Relaxed point defects in ZnBeTe2 (P-4m2)

Each is one defect in a periodic cell, named by the atoms that it adds and removes. Nearby atoms may have rearranged, and its site needn't be the most stable one. Unless it was free, the lattice is the bulk crystal's, which may come from another functional.

Br in place of one Te atom (Be12BrTe23Zn12, atomic moments summing to 0.5 μB), loosely relaxed in HSE06:
48
Lattice="-4.1325 -8.265 -5.8986 4.1325 -8.265 5.8986 -8.265 4.1325 5.8986" pbc="T T T"
Br -4.121 -6.137 -3.801
Be -6.213 -6.183 -2.777
Be -2.014 -6.183 -2.748
Te -2.127 -12.409 -1.717
Te -6.22 -8.278 -1.557
Te -2.041 -8.299 -1.564
Te -2.036 -4.083 -1.552
Te -6.229 -4.099 -1.534
Zn -4.123 -8.265 0.022
Zn -8.324 -4.119 0.033
Zn -4.125 -4.112 0.034
Te 0.004 -10.51 1.524
Te -0.024 -6.181 1.538
Te -0.011 -1.862 1.528
Te -4.094 -10.353 1.578
Te -8.271 -6.201 1.602
Te -4.13 -6.195 1.615
Te -8.33 -2.05 1.642
Te -4.149 -2.044 1.629
Be -6.157 -10.357 2.901
Be -2.033 -10.366 2.925
Be -10.368 -6.165 2.891
Be -6.202 -6.212 2.944
Be -2.05 -6.205 2.937
Be -2.039 -2.032 2.922
Be -6.227 -2.072 2.968
Te -6.169 -12.407 4.225
Te -6.165 -8.305 4.244
Te 2.018 -8.295 4.177
Te -2.048 -4.123 4.249
Te -2.052 -8.288 4.261
Te -6.199 -4.153 4.281
Te -6.199 0.005 4.281
Zn -8.296 -12.049 5.728
Zn -8.3 -8.507 5.735
Zn -4.121 -8.281 5.877
Zn 0.025 -8.279 5.874
Zn -8.234 -4.206 5.932
Zn 0.014 -4.155 5.876
Zn -4.113 -4.139 5.864
Zn -4.163 -0.02 5.92
Zn -8.231 0.115 5.942
Te -4.099 -6.212 7.468
Te 0.088 -6.214 7.508
Te -4.126 -2.096 7.494
Be -6.198 -6.243 8.777
Be -2.024 -6.216 8.82
Be -6.239 -2.092 8.775

Br in place of one Te atom (Be12BrTe23Zn12, charge -1), loosely relaxed in HSE06:
48
Lattice="-4.1325 -8.265 -5.8986 4.1325 -8.265 5.8986 -8.265 4.1325 5.8986" pbc="T T T"
Br -4.112 -6.212 -3.504
Be -2.181 -10.253 -3.031
Be -6.192 -6.19 -2.666
Be -2.035 -6.178 -2.643
Te -2.159 -12.34 -1.772
Te -6.234 -8.307 -1.49
Te -2.023 -8.318 -1.511
Te -6.248 -4.067 -1.479
Te -2.016 -4.048 -1.499
Zn -4.081 -12.418 -0.02
Zn -4.112 -8.258 0.041
Zn -4.121 -4.071 0.049
Zn 0.038 -8.446 0.1
Zn -8.365 -4.08 0.053
Zn 0.025 -3.935 0.133
Te 0.013 -10.656 1.489
Te -0.048 -6.206 1.515
Te -0.048 -1.732 1.51
Te -4.063 -10.353 1.584
Te -8.296 -6.166 1.615
Te -4.119 -6.162 1.609
Te -8.364 -2.02 1.674
Te -4.158 -2.025 1.666
Be -1.979 -10.38 2.917
Be -6.112 -10.33 2.907
Be -6.191 -6.164 2.928
Be -2.046 -6.202 2.949
Be 1.96 -6.204 2.884
Be -2.011 -2.032 2.937
Be -6.249 -2.038 2.994
Te 1.981 -8.315 4.144
Te -6.186 -12.399 4.225
Te -6.145 -8.235 4.2
Te -2.032 -8.292 4.267
Te -6.209 -4.126 4.303
Te -2.043 -4.126 4.276
Te -6.225 0.039 4.314
Zn -8.346 -11.372 5.429
Zn -8.318 -8.965 5.529
Zn -4.13 -8.267 5.865
Zn 0.047 -8.27 5.89
Zn -4.112 -4.117 5.882
Zn -4.19 -0.003 5.964
Te -4.092 -6.206 7.475
Te 0.136 -6.211 7.529
Te -4.142 -2.082 7.529
Be -6.234 -6.267 8.757
Be -2.002 -6.196 8.821

B in place of one Zn atom (BBe12Te24Zn11, charge -1), loosely relaxed in r2SCAN+rVV10:
48
Lattice="-4.1325 -8.265 -5.8986 4.1325 -8.265 5.8986 -8.265 4.1325 5.8986" pbc="T T T"
Be -6.136 -6.182 -2.96
Be -2.181 -6.241 -3.002
Be -2.056 -10.264 -2.934
Te -2.2 -4.191 -1.67
Te -2.046 -12.353 -1.589
Te -6.244 -4.136 -1.556
Te -6.21 -8.238 -1.548
Te -2.056 -8.241 -1.539
Zn -4.1 -12.378 0.001
Zn -4.138 -8.302 0.046
Zn -4.158 -4.178 0.038
Zn -8.33 -4.149 0.027
Zn -0.029 -12.431 0.116
Zn -8.261 -8.276 0.065
Zn -0.007 -8.125 0.097
Te -0.044 -14.576 1.516
Te -0.055 -10.28 1.582
Te -8.244 -6.202 1.635
Te -4.097 -6.231 1.645
Te 0.074 -6.052 1.618
Te -8.294 -2.087 1.616
Te -4.129 -2.103 1.604
Te 0.01 -1.899 1.604
Te -4.181 -10.366 1.678
Be 1.993 -10.36 2.927
Be -6.203 -2.151 2.941
Be -2.051 -2 2.945
Be -6.265 -10.382 3.045
Be -2.07 -10.327 2.993
Be -6.17 -6.244 3.004
Be -1.95 -6.189 2.955
Be 2.062 -6.212 3.013
Te -1.995 -8.257 4.338
Te -6.215 -4.173 4.34
Te -2.033 -4.093 4.302
Te -6.113 -0.094 4.254
Te -6.362 -12.547 4.404
Te 2.238 -8.374 4.403
Te -6.217 -8.304 4.368
Zn -8.289 0.994 5.008
B -8.279 3.009 5.265
Zn -4.094 -8.295 5.901
Zn 0.086 -8.297 5.935
Zn -4.112 -4.143 5.898
Te -4.13 -6.226 7.486
Te 0.047 -6.193 7.468
Te -4.143 -2.095 7.537
Be -2.002 -6.271 8.816

B in place of one Zn atom (BBe12Te24Zn11, atomic moments summing to 0.5 μB), relaxed in r2SCAN+rVV10:
48
Lattice="-4.1325 -8.265 -5.8986 4.1325 -8.265 5.8986 -8.265 4.1325 5.8986" pbc="T T T"
Be -6.2 -6.227 -3.002
Te -2.074 -12.349 -1.619
Te -6.2 -8.266 -1.617
Te -2.086 -8.269 -1.61
Te -6.212 -4.153 -1.628
Te -2.088 -4.175 -1.63
Zn -4.126 -12.382 0.008
Zn -0.002 -12.382 -0.002
Zn -4.15 -8.274 0.01
Zn -0.005 -8.255 0.003
Zn -8.292 -4.135 -0.02
Zn -4.15 -4.141 -0.015
Zn -0.014 -4.14 -0.021
B -0.005 0.001 0.002
Te -0.03 -14.581 1.439
Te -0.018 -1.946 1.432
Te -4.153 -10.334 1.63
Te 0.022 -10.316 1.626
Te -8.25 -6.193 1.58
Te -4.119 -6.199 1.59
Te 0.036 -6.194 1.621
Te -8.257 -2.071 1.579
Te -4.144 -2.064 1.572
Be -10.351 -6.155 2.883
Be -6.182 -6.195 2.95
Be -2.042 -6.189 2.949
Be -10.364 -2.115 2.878
Be -6.198 -2.077 2.947
Be -2.051 -2.028 2.884
Be -6.237 -10.337 3.01
Be -2.058 -10.329 2.954
Te -2.025 -8.255 4.306
Te -6.188 -8.247 4.32
Te -6.2 -4.133 4.306
Te -2.028 -4.099 4.263
Te -6.201 -0.012 4.301
Te -6.362 -12.389 4.432
Te 2.217 -8.254 4.432
Zn -4.101 -8.251 5.905
Zn 0.04 -8.238 5.921
Zn -4.1 -4.111 5.87
Zn -4.13 -0.006 5.897
Te -4.128 -6.172 7.492
Te -0.047 -6.174 7.519
Te -4.12 -2.066 7.499
Be -6.15 -6.188 8.904
Be -2.123 -6.178 8.906
Be -6.144 -2.06 8.901

B in place of one Zn atom (BBe24Te48Zn23, charge +1), relaxed in r2SCAN+rVV10:
96
Lattice="0 8.265 11.7972 8.265 -12.3975 0 8.265 12.3975 0" pbc="T T T"
Zn 4.118 0.007 0.027
Zn 8.262 0.013 0.016
Zn 12.407 0.012 0.027
B 16.525 0.005 0.007
Zn 4.138 4.146 0.005
Zn 12.388 4.148 0.005
Zn 8.261 4.158 0.012
Te 8.255 -10.525 1.42
Te 8.258 10.53 1.408
Te 8.26 -6.231 1.579
Te 4.154 -2.07 1.583
Te 8.257 -2.077 1.58
Te 12.364 -2.067 1.583
Te 4.153 2.074 1.594
Te 8.261 2.086 1.602
Te 12.366 2.078 1.595
Te 4.128 6.205 1.594
Te 8.259 6.249 1.586
Te 12.391 6.207 1.593
Be 6.195 -6.216 2.941
Be 10.321 -6.216 2.942
Be 2.08 1.997 2.904
Be 14.43 2.001 2.911
Be 6.169 10.393 2.896
Be 10.346 10.397 2.896
Be 6.21 -2.073 2.958
Be 10.304 -2.072 2.956
Be 6.204 2.084 2.976
Be 10.312 2.086 2.978
Be 6.192 6.23 2.951
Be 10.324 6.232 2.951
Te 6.201 -4.148 4.301
Te 10.323 -4.146 4.3
Te 2.078 -0.008 4.32
Te 6.203 -0.003 4.306
Te 10.321 -0.004 4.307
Te 14.447 -0.012 4.316
Te 2.045 4.085 4.255
Te 14.477 4.09 4.26
Te 6.19 4.168 4.316
Te 10.332 4.169 4.317
Te 6.21 8.322 4.271
Te 10.311 8.325 4.27
Zn 8.263 -8.278 5.878
Zn 8.264 -4.129 5.896
Zn 4.163 -0.026 5.924
Zn 8.263 0.012 5.907
Zn 12.365 -0.027 5.923
Zn 4.098 4.148 5.889
Zn 12.421 4.147 5.891
Zn 8.262 4.156 5.905
Zn 4.134 8.285 5.886
Zn 8.262 8.285 5.896
Zn 12.388 8.286 5.884
Zn 8.261 12.387 5.898
Te 8.259 -6.203 7.481
Te 8.261 -2.068 7.498
Te 4.124 2.071 7.473
Te 8.26 2.079 7.483
Te 12.394 2.07 7.473
Te 4.084 6.226 7.508
Te 8.262 6.223 7.494
Te 12.434 6.227 7.506
Te 4.086 10.307 7.542
Te 8.26 10.334 7.509
Te 12.436 10.307 7.542
Te 8.259 14.461 7.479
Be 6.189 2.088 8.831
Be 10.327 2.088 8.832
Be 6.179 6.211 8.842
Be 10.339 6.212 8.844
Be 6.19 14.452 8.833
Be 10.325 14.451 8.833
Be 6.253 -2.051 8.908
Be 10.266 -2.051 8.906
Be 2.002 6.193 8.889
Be 14.511 6.189 8.887
Be 6.182 10.336 8.861
Be 10.336 10.335 8.861
Te 6.188 0.026 10.205
Te 10.338 0.026 10.203
Te 2.069 4.118 10.196
Te 6.195 4.142 10.192
Te 10.329 4.143 10.191
Te 14.45 4.118 10.196
Te 6.173 8.27 10.215
Te 10.352 8.271 10.217
Te 6.199 12.403 10.207
Te 10.322 12.403 10.208
Te 1.871 8.265 10.388
Te 14.653 8.262 10.388
Zn 8.264 -0.022 11.767
Zn 4.137 4.127 11.786
Zn 8.262 4.117 11.781
Zn 12.386 4.127 11.79
Zn 8.26 16.561 11.758

B in place of one Zn atom (BBe12Te24Zn11, charge +1), relaxed in HSE06:
48
Lattice="-4.1325 -8.265 -5.8986 4.1325 -8.265 5.8986 -8.265 4.1325 5.8986" pbc="T T T"
Be -6.23 -6.262 -3.013
Te -6.216 -4.183 -1.662
Te -2.101 -4.203 -1.664
Te -2.088 -12.327 -1.642
Te -6.2 -8.274 -1.63
Te -2.077 -8.273 -1.61
Zn -4.144 -12.367 0.001
Zn -4.151 -8.289 0.023
Zn -8.275 -4.158 -0.002
Zn -4.159 -4.158 -0.021
Te -0.022 -14.66 1.393
Te -0.01 -1.864 1.376
Te 0.029 -10.341 1.65
Te -8.241 -6.206 1.604
Te -4.11 -6.205 1.607
Te 0.052 -6.19 1.643
Te -8.248 -2.082 1.583
Te -4.149 -2.081 1.583
Te -4.172 -10.349 1.669
Be -2.036 -6.188 2.946
Be -10.325 -6.13 2.878
Be -10.331 -2.147 2.874
Be -6.197 -2.087 2.945
Be -2.072 -2.011 2.873
Be -6.253 -10.32 3.023
Be -2.063 -10.342 2.958
Be -6.17 -6.194 2.951
Te -2.031 -4.083 4.228
Te -2.008 -8.26 4.284
Te -6.178 -8.244 4.306
Te -6.195 -4.135 4.29
Te -6.208 -0.023 4.284
Te -6.416 -12.399 4.491
Te 2.26 -8.264 4.496
Zn -4.086 -8.261 5.9
B 4.124 -8.259 5.896
Zn -8.263 -8.247 5.864
Zn -8.254 -4.134 5.911
Zn -4.102 -4.106 5.871
Zn -8.285 -0.018 5.855
Zn -4.137 -0.004 5.893
Zn 0.011 -8.241 5.957
Te -4.131 -6.18 7.502
Te -0.072 -6.156 7.54
Te -4.123 -2.062 7.523
Be -6.145 -6.216 8.899
Be -2.144 -6.203 8.913
Be -6.132 -2.044 8.912

B in place of one Zn atom (BBe12Te24Zn11, atomic moments summing to 0.5 μB), loosely relaxed in HSE06:
48
Lattice="-4.1325 -8.265 -5.8986 4.1325 -8.265 5.8986 -8.265 4.1325 5.8986" pbc="T T T"
Be -6.191 -6.233 -3.002
Te -2.066 -12.359 -1.634
Te -6.196 -8.268 -1.625
Te -2.079 -8.268 -1.627
Te -6.226 -4.157 -1.649
Te -2.083 -4.165 -1.647
Zn -4.131 -12.378 -0.002
Zn 0.001 -12.392 0.001
Zn -4.14 -8.282 0.015
Zn 0.001 -8.264 0.004
Zn -8.298 -4.132 -0.019
Zn -4.152 -4.139 -0.025
Zn -0.02 -4.127 -0.009
Te -0.029 -14.598 1.445
Te -0.013 -1.92 1.436
Te 0.026 -10.323 1.645
Te -8.26 -6.191 1.598
Te -4.118 -6.192 1.609
Te 0.043 -6.196 1.633
Te -8.269 -2.067 1.591
Te -4.134 -2.076 1.598
Te -4.152 -10.343 1.656
Be -10.359 -6.16 2.887
Be -6.189 -6.196 2.948
Be -2.037 -6.19 2.948
Be -10.371 -2.109 2.881
Be -6.203 -2.069 2.938
Be -2.037 -2.027 2.884
Be -6.241 -10.345 3.01
Be -2.054 -10.328 2.958
Te -2.054 -4.098 4.247
Te -6.189 -8.254 4.299
Te -2.025 -8.253 4.295
Te -6.191 -4.127 4.281
Te -6.213 -0.007 4.286
Te -6.361 -12.394 4.42
Te 2.221 -8.255 4.432
Zn -4.105 -8.251 5.9
Zn 0.042 -8.244 5.93
Zn -4.111 -4.116 5.882
Zn -4.136 0.008 5.889
Te -4.126 -6.184 7.511
Te -0.036 -6.165 7.534
Te -4.123 -2.054 7.509
Be -6.148 -6.177 8.905
Be -2.115 -6.175 8.902
Be -6.141 -2.071 8.904
B -4.133 -4.126 11.788

B in place of one Zn atom (BBe12Te24Zn11, charge -1), relaxed in HSE06:
48
Lattice="-4.1325 -8.265 -5.8986 4.1325 -8.265 5.8986 -8.265 4.1325 5.8986" pbc="T T T"
Be -6.125 -6.181 -2.956
Be -2.186 -6.242 -3.005
Be -2.065 -10.262 -2.938
Te -2.21 -4.193 -1.687
Te -2.051 -12.352 -1.601
Te -6.214 -8.239 -1.566
Te -2.057 -8.241 -1.557
Te -6.254 -4.133 -1.572
Zn -4.109 -12.378 0.007
Zn -4.14 -8.299 0.043
Zn -8.338 -4.153 0.035
Zn -4.166 -4.181 0.038
Zn -0.029 -12.442 0.116
Zn -8.266 -8.277 0.059
Zn -0.01 -8.126 0.102
Te -0.044 -14.598 1.523
Te -0.051 -10.287 1.599
Te 0.086 -6.058 1.645
Te -8.298 -2.09 1.632
Te -4.122 -2.105 1.622
Te 0.015 -1.857 1.597
Te -4.183 -10.363 1.701
Te -8.252 -6.207 1.65
Te -4.094 -6.231 1.666
Be 1.993 -10.363 2.929
Be -6.202 -2.15 2.937
Be -2.037 -1.996 2.938
Be -6.273 -10.383 3.049
Be -2.068 -10.326 2.994
Be -6.175 -6.24 2.998
Be -1.946 -6.194 2.956
Be 2.072 -6.215 3.025
Te -6.107 -0.088 4.224
Te -6.219 -8.3 4.349
Te -1.999 -8.259 4.326
Te -6.211 -4.17 4.325
Te -2.031 -4.091 4.277
Te -6.367 -12.552 4.392
Te 2.249 -8.385 4.397
Zn -8.288 0.996 5.023
B -8.273 3.029 5.257
Zn -4.099 -8.297 5.903
Zn 0.092 -8.297 5.936
Zn -4.104 -4.146 5.895
Te -4.134 -6.227 7.501
Te 0.056 -6.194 7.492
Te -4.145 -2.098 7.55
Be -2.003 -6.265 8.809

Sb in place of one Be atom (Be11SbTe24Zn12, charge +3), loosely relaxed in r2SCAN+rVV10:
48
Lattice="-4.1325 -8.265 -5.8986 4.1325 -8.265 5.8986 -8.265 4.1325 5.8986" pbc="T T T"
Be -6.314 -6.215 -2.884
Te -2.105 -12.406 -1.604
Te -6.198 -8.272 -1.603
Te -6.181 -4.126 -1.623
Te -2.059 -8.458 -1.412
Te -2.056 -3.924 -1.404
Zn -8.281 -4.266 -0.087
Zn -8.255 -8.28 0.01
Zn -4.261 -8.255 0.095
Zn -4.253 -4.155 0.096
Te -0.263 -14.458 1.395
Te -8.017 -2.064 1.404
Te -4.14 -10.35 1.6
Te -0.013 -10.342 1.608
Te -8.257 -6.207 1.598
Te -4.129 -6.201 1.628
Te 0.002 -6.191 1.633
Te -4.11 -2.049 1.596
Te -0.003 -2.037 1.61
Be -6.21 -10.334 2.928
Be -2.091 -10.309 2.944
Be -10.317 -6.284 2.891
Sb -10.336 -2.061 2.919
Be -6.199 -6.198 2.957
Be -2.063 -6.179 2.97
Be -6.094 -2.072 3.04
Be -2.062 -2.085 2.983
Te -6.2 -12.401 4.266
Te -6.207 -8.274 4.273
Te -2.045 -8.258 4.281
Te 2.029 -8.257 4.292
Te -6.183 -4.142 4.307
Te -2.073 -4.134 4.309
Te -6.182 0.007 4.298
Zn -8.265 -8.136 5.796
Zn -4.136 -8.129 5.794
Zn -0.022 -8.262 5.904
Zn -4.117 -4.123 5.916
Zn -0.031 -4.13 5.901
Zn -8.118 -4.101 5.994
Zn -8.114 -0.01 5.996
Te -4.132 -6.2 7.497
Te -0.018 -6.199 7.474
Te -4.134 -2.067 7.494
Be -2.077 -6.206 8.845
Be -6.193 -6.117 8.791
Be -6.174 -2.062 8.84
Zn -4.131 -4.243 11.689

Sb in place of one Be atom (Be11SbTe24Zn12, charge -1), loosely relaxed in r2SCAN+rVV10:
48
Lattice="-4.1325 -8.265 -5.8986 4.1325 -8.265 5.8986 -8.265 4.1325 5.8986" pbc="T T T"
Be -6.346 -6.178 -2.925
Te -2.104 -12.502 -1.611
Te -6.179 -8.252 -1.586
Te -6.362 -4.185 -1.571
Te -2.162 -3.976 -1.519
Te -2.046 -8.605 -1.416
Zn -0.039 -12.38 -0.037
Zn -8.241 -8.259 0.009
Zn -4.249 -4.021 -0.04
Zn -0.097 -4.049 -0.032
Zn -4.183 -8.223 0.062
Zn -8.847 -4.089 0.411
Te -7.39 -1.981 1.219
Te -0.381 -14.484 1.419
Te 0.014 -6.161 1.511
Te -0.039 -10.387 1.613
Te -4.17 -10.338 1.596
Te -4.112 -6.135 1.576
Te 0.113 -2.026 1.593
Te -8.198 -6.269 1.669
Te -3.909 -2.028 1.66
Sb -10.043 -2.63 2.309
Be -2.015 -6.164 2.876
Be -6.222 -10.352 2.952
Be -2.11 -10.401 2.979
Be 1.99 -10.333 2.991
Be -10.272 -6.359 2.969
Be -6.128 -6.212 2.987
Be -1.89 -2.052 2.973
Be -5.91 -1.977 3.066
Te -6.298 -12.417 4.247
Te 1.969 -8.259 4.224
Te -2.042 -8.213 4.189
Te -6.187 -8.301 4.343
Te -6.168 -4.115 4.313
Te -2.036 -4.135 4.294
Te -6.202 0.046 4.37
Zn 4.011 -8.297 5.803
Zn -4.066 -8.163 5.849
Zn -0.036 -8.286 5.891
Zn -4.105 -4.151 5.909
Zn -0.016 -4.159 5.922
Zn -8.192 -4.175 5.962
Te -4.206 -6.198 7.509
Te -0.122 -6.225 7.49
Te -4.134 -2.072 7.475
Be -2.145 -6.22 8.838
Be -6.221 -2.1 8.804

Sb in place of one Be atom (Be11SbTe24Zn12, charge -3), loosely relaxed in r2SCAN+rVV10:
48
Lattice="-4.1325 -8.265 -5.8986 4.1325 -8.265 5.8986 -8.265 4.1325 5.8986" pbc="T T T"
Be -6.365 -6.235 -2.95
Te -2.135 -12.436 -1.619
Te -6.359 -4.187 -1.595
Te -2.086 -8.33 -1.54
Te -6.163 -8.242 -1.479
Te -2.187 -4.079 -1.541
Zn -0.084 -12.45 -0.016
Zn -0.066 -8.328 0.014
Zn -0.14 -4.067 0.002
Zn -4.232 -3.99 0.03
Zn -8.599 -3.919 0.037
Zn -4.057 -8.287 0.069
Zn -8.266 -8.185 0.088
Te -6.75 -1.976 1.273
Te -0.284 -14.48 1.555
Te -4.225 -10.385 1.619
Te -0.067 -10.389 1.607
Te -0.046 -6.194 1.55
Te -8.248 -6.079 1.584
Te -4.15 -6.142 1.565
Sb -9.494 -2.078 1.614
Te 0.18 -2.023 1.611
Te -3.628 -2.066 1.794
Be -6.328 -10.373 2.92
Be -2.092 -6.196 2.905
Be -6.213 -6.139 2.891
Be -2.147 -10.371 2.971
Be 1.974 -10.357 3.019
Be -10.235 -6.195 3.035
Be 1.974 -6.234 2.953
Be -1.694 -2.049 3.128
Be -5.633 -2.058 3.258
Te -6.373 -8.223 4.141
Te -6.42 -12.479 4.174
Te -2.236 -8.233 4.214
Te 1.876 -8.278 4.297
Te -6.173 -4.167 4.381
Te -2.029 -4.181 4.372
Te -6.206 0.019 4.425
Zn -4.499 -8.483 5.945
Zn 3.963 -8.237 5.866
Zn -0.256 -8.428 5.959
Zn -4.13 -4.248 5.967
Zn 0.005 -4.222 5.972
Te -4.258 -6.334 7.484
Te -0.161 -6.308 7.511
Te -4.229 -2.092 7.459
Be -2.224 -6.298 8.818

Sb in place of one Be atom (Be11SbTe24Zn12, charge -2, atomic moments summing to 0.5 μB), loosely relaxed in r2SCAN+rVV10:
48
Lattice="-4.1325 -8.265 -5.8986 4.1325 -8.265 5.8986 -8.265 4.1325 5.8986" pbc="T T T"
Be -6.418 -6.233 -2.92
Te -2.135 -12.42 -1.627
Te -2.062 -8.298 -1.576
Te -6.349 -4.197 -1.581
Te -2.156 -4.09 -1.557
Te -6.174 -8.26 -1.516
Zn -0.096 -12.438 -0.021
Zn -4.07 -8.26 0.034
Zn -0.059 -8.315 0.022
Zn -4.199 -4.05 -0.004
Zn -0.125 -4.068 -0.002
Zn -8.241 -8.219 0.073
Zn -8.572 -4.038 0.177
Te -6.969 -2.021 1.222
Te -0.418 -14.497 1.499
Te -0.024 -6.185 1.544
Te -4.193 -10.355 1.604
Te -0.074 -10.388 1.602
Te -4.131 -6.16 1.584
Sb -9.77 -2.153 1.639
Te 0.142 -2.018 1.598
Te -8.217 -6.172 1.66
Te -3.763 -2.045 1.709
Be -6.27 -10.382 2.94
Be -2.055 -6.196 2.909
Be 2.002 -6.213 2.935
Be -2.136 -10.37 2.984
Be 1.954 -10.36 3.017
Be -10.266 -6.197 3.026
Be -6.156 -6.188 2.969
Be -1.795 -2.05 3.051
Be -5.755 -2.026 3.204
Te -6.338 -12.469 4.215
Te -2.164 -8.223 4.239
Te -6.276 -8.294 4.27
Te 1.936 -8.267 4.258
Te -2.037 -4.159 4.337
Te -6.175 -4.154 4.38
Te -6.199 0.029 4.422
Zn 4.002 -8.26 5.836
Zn -0.12 -8.334 5.894
Zn -4.112 -4.219 5.943
Zn -0.005 -4.185 5.947
Zn -4.341 -8.4 6.049
Te -4.255 -6.277 7.529
Te -0.174 -6.268 7.498
Te -4.182 -2.094 7.481
Be -2.201 -6.271 8.839

Sb in place of one Be atom (Be11SbTe24Zn12, atomic moments summing to 0.5 μB), loosely relaxed in r2SCAN+rVV10:
48
Lattice="-4.1325 -8.265 -5.8986 4.1325 -8.265 5.8986 -8.265 4.1325 5.8986" pbc="T T T"
Be -6.403 -6.201 -2.928
Te -2.123 -12.478 -1.651
Te -6.192 -8.251 -1.587
Te -6.195 -4.157 -1.627
Te -2.064 -4.115 -1.61
Te -2.075 -8.639 -1.313
Zn -0.066 -12.316 -0.086
Zn -8.236 -8.232 0.04
Zn -8.226 -4.13 0.014
Zn -4.104 -4.102 -0.04
Zn -0.03 -4.085 -0.04
Zn -4.236 -8.266 0.109
Te -0.527 -14.433 1.342
Te -7.681 -1.971 1.376
Te -0.001 -6.162 1.548
Te -4.181 -10.367 1.636
Te -0.014 -10.36 1.604
Te -8.232 -6.173 1.646
Te -4.124 -6.159 1.59
Te -3.968 -2.061 1.601
Te 0.054 -2.034 1.59
Sb -10.313 -2.705 2.406
Be -2.09 -10.343 2.944
Be 2.045 -6.251 2.92
Be -2.037 -6.175 2.912
Be -6.219 -10.353 3.001
Be 2.015 -10.374 2.972
Be -10.321 -6.309 2.951
Be -6.159 -6.188 2.982
Be -1.962 -2.058 2.965
Be -5.941 -2.021 3.024
Te 1.986 -8.305 4.234
Te -2.042 -8.23 4.231
Te -6.199 -8.269 4.336
Te -6.163 -4.11 4.318
Te -2.062 -4.128 4.295
Te -6.168 0.029 4.35
Te -6.222 -12.387 4.368
Zn 4.024 -8.301 5.83
Zn -4.079 -8.134 5.848
Zn -0.023 -8.272 5.903
Zn -4.107 -4.115 5.926
Zn -0.023 -4.144 5.903
Zn -8.164 -4.136 5.967
Te -4.183 -6.166 7.528
Te -0.16 -6.202 7.495
Te -4.126 -2.051 7.515
Be -2.143 -6.186 8.892

Sb in place of one Be atom (Be11SbTe24Zn12, charge +2, atomic moments summing to 0.7 μB), loosely relaxed in r2SCAN+rVV10:
48
Lattice="-4.1325 -8.265 -5.8986 4.1325 -8.265 5.8986 -8.265 4.1325 5.8986" pbc="T T T"
Be -6.322 -6.22 -2.924
Te -2.106 -12.414 -1.614
Te -6.199 -8.263 -1.598
Te -6.178 -4.146 -1.64
Te -2.064 -8.538 -1.374
Te -2.066 -3.849 -1.372
Zn -8.252 -4.251 -0.084
Zn -8.257 -8.271 0.009
Zn -4.249 -8.275 0.096
Zn -4.252 -4.127 0.087
Te -0.317 -14.461 1.364
Te -7.941 -2.069 1.374
Te -4.154 -10.362 1.615
Te -0.003 -10.353 1.614
Te -8.254 -6.202 1.602
Te -4.127 -6.195 1.61
Te 0.004 -6.192 1.603
Te -4.09 -2.041 1.615
Te 0.02 -2.031 1.624
Be -6.215 -10.338 2.947
Be -2.086 -10.321 2.942
Be -10.313 -6.28 2.913
Be -2.054 -6.179 2.95
Sb -10.327 -2.065 2.926
Be -6.191 -6.198 2.955
Be -6.084 -2.06 3.023
Be -2.039 -2.074 2.979
Te -6.202 -12.399 4.289
Te -6.197 -8.271 4.288
Te -2.043 -8.252 4.266
Te 2.026 -8.242 4.281
Te -6.183 -4.137 4.304
Te -2.07 -4.133 4.301
Te -6.19 0.011 4.305
Zn -8.275 -8.153 5.8
Zn -4.115 -8.155 5.818
Zn -0.023 -8.265 5.903
Zn -4.119 -4.127 5.911
Zn -0.028 -4.137 5.902
Zn -8.139 -4.132 5.981
Zn -8.141 0.014 5.983
Te -4.15 -6.196 7.5
Te -0.063 -6.203 7.48
Te -4.132 -2.066 7.491
Be -6.206 -6.115 8.811
Be -6.183 -2.061 8.834
Be -2.097 -6.201 8.85
Zn -4.146 -4.232 11.702
